Relaxed structures: Fm-3m GeTe(110) on Fm-3m ZrO2(110)

2 cells of GeTe(110) on 3 of ZrO2(110), with [001] along [1-1-2]; the film is strained by +4.7% and +4.7% in the plane and −2.4% along its normal. The learned potential PET-MAD placed the film on the substrate, for up to three pairs of terminations. DFT then relaxed up to 6 Å on each side of the interface, with the rest of the substrate held and the rest of the film rigid, and the same atoms of each slab alone.

The interface (22 Ge, 66 O, 22 Te and 33 Zr atoms), relaxed in r2SCAN+rVV10:
143
Lattice="3.5926 5.0807 0 -7.1852 5.0807 0 0 0 56" pbc="T T F"
O -5.389 3.863 7.224
O -1.797 3.863 7.224
O 1.796 3.863 7.224
O -5.389 6.308 7.224
O -1.796 6.308 7.224
O 1.797 6.308 7.224
Zr -3.592 5.079 7.488
Zr 0.001 5.079 7.488
Zr -3.592 10.16 7.488
Zr -1.795 2.539 8.878
Zr -5.387 7.62 8.878
Zr -1.795 7.62 8.878
O 0.001 1.272 9.061
O -3.591 3.796 9.06
O 0.002 3.796 9.06
O -3.592 6.353 9.061
O 0.001 6.353 9.061
O -3.591 8.877 9.06
Zr 0 0 10.928
O -1.796 1.271 10.854
O -5.389 3.819 10.854
O -1.796 3.819 10.854
O 1.797 3.819 10.854
Zr -3.593 5.081 10.928
Zr 0 5.081 10.928
O -5.388 6.352 10.854
O -1.796 6.352 10.854
O 0 1.27 12.643
Zr -1.796 2.54 12.643
Zr 1.796 2.54 12.643
O -3.593 3.81 12.643
O 0 3.81 12.643
O -3.593 6.351 12.643
O 0 6.351 12.643
Zr -1.796 7.621 12.643
O -3.593 8.891 12.643
Zr 0 0 14.439
O -1.796 1.27 14.439
O -5.389 3.811 14.439
O -1.796 3.811 14.439
O 1.796 3.81 14.439
Zr -3.593 5.081 14.439
Zr 0 5.081 14.439
O -5.389 6.351 14.439
O -1.796 6.351 14.439
O 0 1.27 16.236
Zr -1.796 2.54 16.236
Zr 1.796 2.54 16.236
O -3.593 3.81 16.236
O 0 3.81 16.236
O -3.593 6.351 16.236
O 0 6.351 16.236
Zr -1.796 7.621 16.236
O -3.593 8.891 16.236
Zr 0 0 18.032
O -1.796 1.27 18.032
O -5.389 3.811 18.032
O -1.796 3.811 18.032
O 1.796 3.81 18.032
Zr -3.593 5.081 18.032
Zr 0 5.081 18.032
O -5.389 6.351 18.032
O -1.796 6.351 18.032
O 0 1.27 19.828
Zr -1.796 2.54 19.828
Zr 1.796 2.54 19.828
O -3.593 3.81 19.828
O 0 3.81 19.828
O -3.593 6.351 19.828
O 0 6.351 19.828
Zr -1.796 7.621 19.828
O -3.593 8.891 19.828
O -1.786 3.842 21.543
O 1.782 3.819 21.607
Zr -3.572 5.025 21.596
Zr -7.157 5.104 21.615
Zr -0.063 5.083 21.599
O -1.841 6.349 21.642
O -5.41 6.37 21.58
O -1.716 1.272 21.705
O -5.391 3.817 21.651
Zr 1.77 2.611 23.307
O -3.486 3.765 23.367
O -0.039 3.805 23.387
O -0.025 6.359 23.411
O -3.665 8.895 23.436
O -3.749 6.317 23.492
Zr -1.797 7.577 23.514
O 0.214 1.242 23.608
Zr -1.758 2.417 23.634
O -5.328 3.807 25.038
Zr -3.546 4.979 25.06
Zr -0.107 5.069 25.11
O 1.813 6.046 25.095
O -1.834 6.232 25.144
Zr -3.556 9.984 25.22
O 1.711 3.517 25.288
O -1.833 3.722 25.284
O -5.308 6.023 25.897
Ge 1.525 2.47 26.872
Ge -0.883 2.708 27.9
Te -3.418 8.461 27.884
Te 0.04 5.291 28.057
Te -3.51 4.083 29.987
Ge 2.154 4.453 30.038
Te 0.111 1.672 30.188
Ge -1.519 6.91 30.248
Ge -1.641 3.11 32.018
Te -0.013 5.449 32.12
Ge -4.903 5.474 32.085
Te -3.504 7.932 32.093
Te 0.085 1.658 34.214
Te -3.508 4.198 34.214
Ge 1.881 4.198 34.214
Ge -1.712 6.739 34.214
Ge -1.712 2.928 36.266
Ge -5.304 5.468 36.266
Te 0.085 5.468 36.266
Te -3.508 8.009 36.266
Te 0.085 1.658 38.317
Te -3.508 4.198 38.317
Ge 1.881 4.198 38.317
Ge -1.712 6.739 38.317
Ge -1.712 2.928 40.369
Ge -5.304 5.468 40.369
Te 0.085 5.468 40.369
Te -3.508 8.009 40.369
Te 0.085 1.658 42.42
Te -3.508 4.198 42.42
Ge 1.881 4.198 42.42
Ge -1.712 6.739 42.42
Ge -1.89 2.7 44.331
Ge -5.482 5.24 44.331
Te 0.141 5.555 44.419
Te -3.452 8.095 44.419
Te 0.018 1.541 46.711
Te -3.574 4.082 46.711
Ge 1.949 4.276 46.861
Ge -1.644 6.816 46.861
Ge -1.593 3.082 48.479
Ge -5.186 5.623 48.479
Te -0.017 5.314 48.671
Te -3.61 7.854 48.671

The strained slab of Fm-3m GeTe(110) alone (22 Ge and 22 Te atoms), relaxed in r2SCAN+rVV10:
44
Lattice="3.5926 5.0807 0 -7.1852 5.0807 0 0 0 34.56" pbc="T T F"
Te -0.034 5.315 6.977
Te -3.629 7.851 6.968
Ge -5.19 5.642 7.133
Ge -1.575 3.132 7.158
Ge 1.941 4.263 8.787
Ge -1.675 6.821 8.785
Te 0.008 1.525 8.92
Te -3.615 4.085 8.919
Te -3.622 7.875 11.147
Te 0.082 5.488 11.178
Ge -5.187 5.676 11.204
Ge -1.944 2.637 11.284
Te 0.032 1.605 13.172
Te -3.56 4.145 13.172
Ge 1.829 4.145 13.172
Ge -1.764 6.686 13.172
Ge -1.764 2.875 15.224
Ge -5.356 5.416 15.224
Te 0.032 5.416 15.224
Te -3.56 7.956 15.224
Te 0.032 1.605 17.275
Te -3.56 4.145 17.275
Ge 1.829 4.145 17.275
Ge -1.764 6.686 17.275
Ge -1.764 2.875 19.327
Ge -5.356 5.416 19.327
Te 0.032 5.416 19.327
Te -3.56 7.956 19.327
Te 0.032 1.605 21.378
Te -3.56 4.145 21.378
Ge 1.829 4.145 21.378
Ge -1.764 6.686 21.378
Ge -1.942 2.647 23.289
Ge -5.535 5.187 23.289
Te 0.088 5.502 23.377
Te -3.504 8.043 23.377
Te -0.034 1.489 25.669
Te -3.627 4.029 25.669
Ge 1.897 4.223 25.819
Ge -1.696 6.764 25.819
Ge -1.646 3.03 27.437
Ge -5.238 5.57 27.437
Te -0.069 5.261 27.629
Te -3.662 7.801 27.629
